Relaxed surfaces of SnZn2O4 (Fd-3m)

Miller indices refer to the conventional cell with roughly a = 8.7 Å. A slab's termination, or an adsorbate's site, needn't be the most stable one. Unless it was free, the lattice is the bulk crystal's, which may come from another functional.

A (110) slab (32 O, 8 Sn and 16 Zn atoms), relaxed in r2SCAN:
56
Lattice="6.1088 0 0 0 8.6391 0 0 0 26.6667" pbc="T T F"
O 5.663 4.057 7.487
O 4.286 0.524 7.607
Zn 4.577 2.346 7.575
O 3.048 3.613 7.877
Sn 1.197 3.54 8.564
O 2.848 6.408 8.639
Sn 4.392 5.205 8.661
Zn 3.123 8.321 8.825
Zn 5.849 8.5 8.757
O 0.184 1.875 8.896
O 5.867 6.55 8.862
O 1.553 8.476 10.046
Zn 1.386 6.398 10.106
O 4.525 0.067 10.348
O 4.597 4.079 10.33
O 1.447 4.367 10.321
Zn 4.79 2.052 10.44
Sn 1.596 0.969 11.686
O 3.164 2.163 11.719
Zn 3.06 4.242 11.73
O 2.985 6.317 11.701
Zn 6.107 4.288 11.804
O 0.104 6.367 11.817
O 0.024 2.144 11.905
Sn 4.578 7.446 11.871
O 1.563 4.322 13.171
Zn 1.577 6.417 13.237
O 4.631 4.182 13.278
O 1.577 8.502 13.332
O 4.618 0.003 13.439
Zn 4.631 2.098 13.372
Sn 1.524 3.127 14.738
O 3.078 6.464 14.705
O 3.159 2.047 14.793
Zn 3.053 8.608 14.806
O 6.039 1.997 14.908
Sn 4.65 5.289 14.923
O 0.11 6.483 14.891
Zn 0.006 8.561 14.88
Zn 1.736 6.372 16.169
O 4.502 0.047 16.288
O 1.471 4.386 16.262
O 1.542 8.399 16.279
Zn 4.441 2.079 16.504
O 4.608 4.156 16.563
O 2.812 2.231 17.748
O 3.239 6.195 17.714
Zn 0.069 4.002 17.784
Sn 1.337 0.886 17.948
Zn 2.794 4.181 17.853
O 5.902 2.088 17.971
Sn 4.251 7.86 18.046
O 6.102 7.932 18.732
O 1.232 4.844 19.002
Zn 1.522 6.666 19.035
O 2.609 8.377 19.123

A (100) slab (24 O, 6 Sn and 12 Zn atoms), relaxed in r2SCAN:
42
Lattice="6.1088 0 0 0 6.1088 0 0 0 27.3582" pbc="T T F"
O 0.191 3.766 6.943
O 2.956 2.94 7.005
Zn 4.598 3.489 7.258
Sn 1.531 3.29 8.224
O 4.567 4.831 9.244
O 4.593 1.59 9.313
Zn 3.093 0.237 9.438
Zn 6.063 0.168 9.434
O 1.473 1.616 9.358
O 1.571 4.954 9.382
Sn 4.576 3.228 10.427
O 0.082 0.189 11.498
O 2.965 0.207 11.499
Zn 1.509 1.738 11.486
Zn 1.534 4.776 11.498
O 2.957 3.247 11.559
O 0.085 3.262 11.56
Sn 4.578 0.199 12.635
O 1.521 1.823 13.607
O 1.523 4.682 13.61
Zn 3.049 3.252 13.679
Zn 6.104 3.252 13.679
O 4.577 4.682 13.748
O 4.576 1.823 13.751
Sn 1.524 0.199 14.723
O 6.012 3.247 15.799
O 3.139 3.262 15.798
O 3.136 0.189 15.86
O 6.019 0.207 15.859
Zn 4.563 1.738 15.872
Zn 4.589 4.776 15.86
Sn 1.522 3.228 16.931
Zn 0.038 0.237 17.92
Zn 3.008 0.168 17.924
O 1.539 1.59 18.045
O 4.527 1.616 18.001
O 4.626 4.954 17.976
O 1.512 4.831 18.114
Sn 4.585 3.29 19.135
Zn 1.544 3.489 20.1
O 6.011 2.94 20.353
O 3.246 3.766 20.415

A (210) slab (48 O, 12 Sn and 24 Zn atoms), relaxed in r2SCAN with the first 34 atoms held:
84
Lattice="8.6391 0 0 -4.3195 9.6588 0 0 0 26.031" pbc="T T F"
O 4.26 3.837 11.004
Zn 2.16 3.864 11.084
O -2.1 8.613 11.11
Zn 0 8.693 11.084
O 2.1 8.773 11.057
O 0.06 3.89 11.164
Sn 3.24 7.244 11.567
O 4.379 0.939 11.969
Zn 6.479 0.966 12.05
Zn 0 5.795 12.05
O -2.1 5.876 12.023
O -0.06 0.993 12.13
O 2.1 5.715 12.076
Sn 5.399 4.346 12.533
O -0.06 7.7 12.935
O 6.539 2.817 13.042
Zn 0 2.898 13.016
O 2.1 2.978 12.989
Zn -2.16 7.727 13.016
O 4.379 7.754 13.096
Sn 3.24 1.449 13.498
O 0.06 4.803 13.901
Zn 0 0 13.981
O 6.539 0.08 13.955
Zn 2.16 4.829 13.981
O -2.22 9.579 14.008
O 4.26 4.856 14.062
Sn 1.08 8.21 14.464
O -0.06 1.905 14.867
Zn 6.479 1.932 14.947
O -2.22 6.841 14.921
Zn 4.32 6.761 14.947
O 4.379 1.959 15.027
O 2.22 6.681 14.974
O 2.376 0.843 6.985
O -0.072 7.161 7.199
Zn -1.498 5.974 7.672
Sn -1.036 9.016 7.715
Zn 2.121 2.576 8.008
O 0.288 3.298 7.98
O -2.481 7.633 8.078
O 2.472 8.097 8.09
O 3.972 3.096 8.258
Zn 4.341 8.025 8.429
Sn 1.256 6.681 8.691
O 6.46 4.858 8.988
Zn 6.588 0.097 9.219
O -0.036 0.165 9.162
Zn 4.234 4.746 9.167
O 2.248 5.123 9.199
O 0.167 9.618 9.175
Sn -0.902 3.339 9.491
Zn 4.341 2.011 9.864
O 6.442 1.913 10.029
O 4.414 6.718 10.038
O 2.234 2.05 10.103
O -0.129 6.837 10.137
Zn -2.212 6.743 10.205
Sn 1.141 0.543 10.66
Sn -1.175 5.256 15.341
O 4.354 8.568 15.868
O 6.432 3.719 15.972
O 2.208 3.932 16.031
Zn -2.234 8.769 15.989
O -0.057 8.811 15.962
Zn 4.326 3.804 16.206
Sn 0.998 2.405 16.489
Zn 4.144 1.025 16.824
Zn 2.14 5.745 16.816
O 2.147 0.905 16.893
O 0.001 5.591 16.92
O 4.233 5.768 16.928
O 6.559 0.686 17.057
Sn 3.21 8.732 17.499
Zn -0.021 7.569 17.552
O -1.855 7.733 17.686
Zn 6.48 2.483 17.801
O 4.628 2.611 17.777
O 1.81 7.372 17.86
O -0.228 2.852 18.024
Zn -0.784 4.634 18.421
Sn 5.379 6.565 18.382
O 4.278 8.072 19.016
O -2.251 5.222 19.353

A (310) slab (64 O, 16 Sn and 32 Zn atoms), relaxed in r2SCAN:
112
Lattice="8.6391 0 0 0 13.6596 0 0 0 25.2833" pbc="T T F"
O 2.014 4.865 6.74
O 2.167 12.789 6.767
O 0.189 1.885 7.577
Zn 3.449 5.674 7.573
Zn 2.287 0.815 7.728
O 4.07 7.488 7.671
Sn 0.986 3.724 7.917
O 0.393 7.825 7.947
Zn 2.232 8.066 7.902
O 4.214 0.768 8.108
Sn 2.882 11.749 8.198
O 6.482 9.613 8.428
O 6.334 2.97 8.572
Zn 8.49 9.519 8.602
O 2.246 9.919 8.573
Zn 4.438 2.6 8.673
O 2.433 2.654 8.732
Sn 7.563 1.538 9.11
O 4.338 4.812 9.093
Sn 5.335 8.199 9.076
O 8.451 11.418 9.112
O 8.536 4.775 9.194
Zn 6.499 11.468 9.232
Zn 6.427 4.76 9.329
O 4.551 11.701 9.281
Zn 0.058 6.83 9.623
O 2.118 13.2 9.59
O 6.509 6.722 9.76
O 6.663 13.597 9.809
Zn 4.55 0.069 9.859
O 2.182 6.915 9.869
O 0.125 2.099 10.614
Zn 2.232 2.13 10.642
O 0.079 8.832 10.623
Zn 2.17 8.909 10.593
O 4.283 8.885 10.625
Sn 0.856 12.098 10.628
O 4.291 2.014 10.711
Sn 3.278 5.489 10.653
Zn 0.024 4.1 11.237
Zn 4.322 10.918 11.196
O 6.541 4.175 11.303
O 6.461 11.002 11.288
O 2.128 4.064 11.355
O 2.194 10.822 11.352
O 8.574 6.101 11.721
O 4.418 12.951 11.788
Zn 6.526 6.186 11.893
Zn 6.499 12.99 11.946
Sn 7.577 9.558 12.049
Sn 5.419 2.765 12.124
O 4.46 6.172 12.063
O 8.57 13.003 12.098
Zn 0.021 1.366 12.631
O 2.09 1.441 12.551
O 2.289 8.26 12.602
O 6.608 1.302 12.681
O 6.409 8.121 12.732
Zn 4.34 8.196 12.653
Sn 3.257 0.003 13.234
O 0.14 3.389 13.22
Sn 1.1 6.797 13.159
O 4.25 10.219 13.185
Zn 2.179 10.231 13.337
Zn 2.207 3.375 13.39
O 0.099 10.27 13.496
O 4.255 3.46 13.563
O 6.448 5.497 13.928
O 6.513 12.399 13.931
O 2.222 5.387 13.981
Zn 4.344 5.462 14.046
O 2.141 12.22 13.995
Zn 0.002 12.304 14.087
Sn 7.597 4.073 14.631
Zn 6.552 7.432 14.641
O 8.61 7.547 14.572
O 4.399 0.73 14.661
Zn 6.49 0.653 14.69
O 8.603 0.677 14.658
O 4.444 7.463 14.669
Sn 5.176 11.123 14.655
O 6.502 2.647 15.414
Zn 0.23 9.493 15.424
O 2.189 2.84 15.523
O 2.343 9.624 15.475
Zn 4.377 2.732 15.66
O 6.438 10.022 15.694
Zn 2.107 4.801 15.954
O 0.231 11.521 16.002
O 4.216 4.786 16.09
Zn 2.179 11.754 16.051
Sn 1.016 1.363 16.208
O 0.018 4.749 16.191
Sn 3.243 8.024 16.173
O 4.132 11.804 16.171
O 6.752 6.908 16.551
Zn 0.119 6.962 16.61
Zn 4.171 0.043 16.681
O 2.015 6.592 16.712
O 6.566 13.302 16.71
O 2.163 13.609 16.856
Sn 7.201 11.473 17.085
O 8.534 8.793 17.175
O 4.712 1.737 17.336
Zn 6.551 1.496 17.381
Sn 5.306 5.837 17.366
O 8.39 2.073 17.612
Zn 6.606 8.747 17.556
Zn 7.768 3.888 17.711
O 4.509 7.676 17.706
O 6.333 4.696 18.543
O 6.487 10.432 18.516
